Relaxed crystal structures

Al2IrO5 (P-3m1), relaxed in r2SCAN:
{"group": "P-3m1", "cell": {"a": 2.936, "c": 12.89}, "sites": [["Al", "2d", "1/3", "2/3", 0.3946], ["Ir", "1a", 0, 0, 0], ["O", "1b", 0, 0, 0.5], ["O", "2d", "1/3", "2/3", 0.655], ["O", "2d", "1/3", "2/3", 0.9178]]}

Al2IrO5 (C2/c), relaxed in r2SCAN:
{"group": "C2/c", "cell": {"a": 12.217, "b": 4.771, "c": 5.176, "beta": 100.85}, "sites": [["Al", "8f", 0.0581, 0.2487, 0.0578], ["Ir", "4d", 0.25, 0.25, 0.5], ["O", "4e", 0, 0.9436, 0.25], ["O", "8f", 0.0893, 0.4122, 0.4107], ["O", "8f", 0.1963, 0.0894, 0.1485]]}

Al2IrO5 (C2/c), relaxed in r2SCAN:
{"group": "C2/c", "cell": {"a": 9.491, "b": 5.071, "c": 6.827, "beta": 111.16}, "sites": [["Al", "8f", 0.1295, 0.5149, 0.2131], ["Ir", "4a", 0, 0, 0], ["O", "4e", 0, 0.2043, 0.25], ["O", "8f", 0.0828, 0.6418, 0.4444], ["O", "8f", 0.1959, 0.1627, 0.6628]]}

Al2IrO5 (C2/c), relaxed in r2SCAN:
{"group": "C2/c", "cell": {"a": 60.276, "b": 4.74, "c": 5.188, "beta": 90.74}, "sites": [["Al", "8f", 0.0117, 0.2498, 0.0342], ["Al", "8f", 0.0459, 0.75, 0.9053], ["Al", "8f", 0.0693, 0.7493, 0.4739], ["Al", "8f", 0.1035, 0.2475, 0.3459], ["Al", "8f", 0.1268, 0.2507, 0.9145], ["Ir", "8f", 0.1655, 0.2487, 0.2756], ["Ir", "8f", 0.2076, 0.25, 0.6378], ["Ir", "4c", 0.25, 0.25, 0], ["O", "4e", 0, 0.9432, 0.25], ["O", "8f", 0.0176, 0.4035, 0.3846], ["O", "8f", 0.04, 0.9033, 0.5549], ["O", "8f", 0.0576, 0.4432, 0.6895], ["O", "8f", 0.0752, 0.9036, 0.8241], ["O", "8f", 0.0976, 0.4057, 0.9952], ["O", "8f", 0.1149, 0.9437, 0.1318], ["O", "8f", 0.1333, 0.4134, 0.2509], ["O", "8f", 0.154, 0.0863, 0.9481], ["O", "8f", 0.1775, 0.4239, 0.5937], ["O", "8f", 0.1955, 0.0784, 0.3173], ["O", "8f", 0.2201, 0.4269, 0.9543], ["O", "8f", 0.2374, 0.0729, 0.6835]]}

Al2IrO5 (Cmcm), relaxed in r2SCAN:
{"group": "Cmcm", "cell": {"a": 3.61, "b": 9.502, "c": 9.868}, "sites": [["Ir", "4c", 0, 0.1872, 0.25], ["Al", "8f", 0, 0.137, 0.5572], ["O", "4c", 0, 0.7708, 0.25], ["O", "8f", 0, 0.0469, 0.108], ["O", "8f", 0, 0.3106, 0.0717]]}

Al2IrO5 (C2/m), relaxed in r2SCAN:
{"group": "C2/m", "cell": {"a": 11.551, "b": 3.022, "c": 10.306, "beta": 91.63}, "sites": [["Al", "4i", 0.3218, 0.5, 0.0986], ["Al", "4i", 0.0576, 0.5, 0.1578], ["Ir", "4i", 0.2286, 0, 0.375], ["O", "4i", 0.1626, 0.5, 0.0317], ["O", "4i", 0.9808, 0, 0.1385], ["O", "4i", 0.127, 0.5, 0.3125], ["O", "4i", 0.2963, 0, 0.201], ["O", "4i", 0.3274, 0.5, 0.4422]]}

Al2IrO5 (Pnna), relaxed in r2SCAN:
{"group": "Pnna", "cell": {"a": 5.217, "b": 12.366, "c": 4.711}, "sites": [["Al", "8e", 0.0317, 0.0593, 0.2441], ["Ir", "4d", 0.3632, 0.25, 0.25], ["O", "4c", 0.25, 0, 0.9452], ["O", "8e", 0.3566, 0.0917, 0.4223], ["O", "8e", 0.0804, 0.185, 0.0379]]}

Al2IrO5 (P-1), relaxed in r2SCAN:
{"group": "P-1", "cell": {"a": 5.386, "b": 5.538, "c": 6.882, "alpha": 108.09, "beta": 108.52, "gamma": 53.64}, "sites": [["Ir", "2i", 0.6202, 0.628, 0.2217], ["Al", "2i", 0.3684, 0.3523, 0.2783], ["Al", "1a", 0, 0, 0], ["Al", "1b", 0, 0, 0.5], ["O", "2i", 0.802, 0.1865, 0.2501], ["O", "2i", 0.4223, 0.7597, 0.4631], ["O", "2i", 0.252, 0.588, 0.064], ["O", "2i", 0.0189, 0.3395, 0.6542], ["O", "2i", 0.6781, 0.9497, 0.8512]]}

Al2TiO5 (C2/c), no spin, relaxed in r2SCAN:
{"group": "C2/c", "cell": {"a": 59.565, "b": 4.745, "c": 5.208, "beta": 93.22}, "sites": [["Al", "8f", 0.0118, 0.2498, 0.0399], ["Al", "8f", 0.0465, 0.7499, 0.9285], ["Al", "8f", 0.0701, 0.7497, 0.5085], ["Al", "8f", 0.1048, 0.2486, 0.3973], ["Al", "8f", 0.1282, 0.2502, 0.977], ["Ti", "8f", 0.1667, 0.2389, 0.3478], ["Ti", "8f", 0.2082, 0.2523, 0.6698], ["Ti", "4c", 0.25, 0.25, 0], ["O", "4e", 0, 0.9432, 0.25], ["O", "8f", 0.0178, 0.4035, 0.3936], ["O", "8f", 0.0404, 0.9034, 0.5747], ["O", "8f", 0.0583, 0.4431, 0.7184], ["O", "8f", 0.0761, 0.9034, 0.8618], ["O", "8f", 0.0988, 0.405, 1.044], ["O", "8f", 0.1162, 0.9437, 0.1881], ["O", "8f", 0.135, 0.408, 0.327], ["O", "8f", 0.1559, 0.0866, 1.0141], ["O", "8f", 0.1784, 0.4246, 0.6493], ["O", "8f", 0.1964, 0.0746, 0.3566], ["O", "8f", 0.2204, 0.4286, 0.9808], ["O", "8f", 0.2378, 0.0713, 0.6893]]}

Al2TiO5 (C2/c), no spin, relaxed in r2SCAN:
{"group": "C2/c", "cell": {"a": 9.548, "b": 4.908, "c": 6.871, "beta": 111.15}, "sites": [["Al", "8f", 0.1308, 0.5081, 0.2175], ["Ti", "4a", 0, 0, 0], ["O", "4e", 0, 0.2071, 0.25], ["O", "8f", 0.0832, 0.6554, 0.4452], ["O", "8f", 0.1916, 0.1575, 0.6588]]}

Al2IrO5 (P21/c), relaxed in r2SCAN:
{"group": "P2_1/c", "cell": {"a": 24.115, "b": 4.741, "c": 5.186, "beta": 91.71}, "sites": [["Al", "4e", 0.0428, 0.0001, 0.323], ["Al", "4e", 0.1013, 0.5007, 0.2661], ["Al", "4e", 0.1868, 0.0025, 0.4111], ["Al", "4e", 0.2451, 0.5007, 0.3542], ["Ir", "4e", 0.3418, 0.0013, 0.5122], ["Ir", "4e", 0.447, 0.5, 0.6708], ["O", "4e", 0.0279, 0.1533, 0.6705], ["O", "4e", 0.0721, 0.6932, 0.5446], ["O", "4e", 0.116, 0.1536, 0.4189], ["O", "4e", 0.1721, 0.6557, 0.2589], ["O", "4e", 0.2152, 0.1937, 0.1309], ["O", "4e", 0.2614, 0.6633, 0.0209], ["O", "4e", 0.3132, 0.1636, 0.8342], ["O", "4e", 0.3717, 0.6733, 0.6996], ["O", "4e", 0.4169, 0.1711, 0.4858], ["O", "4e", 0.4781, 0.6752, 0.3593]]}
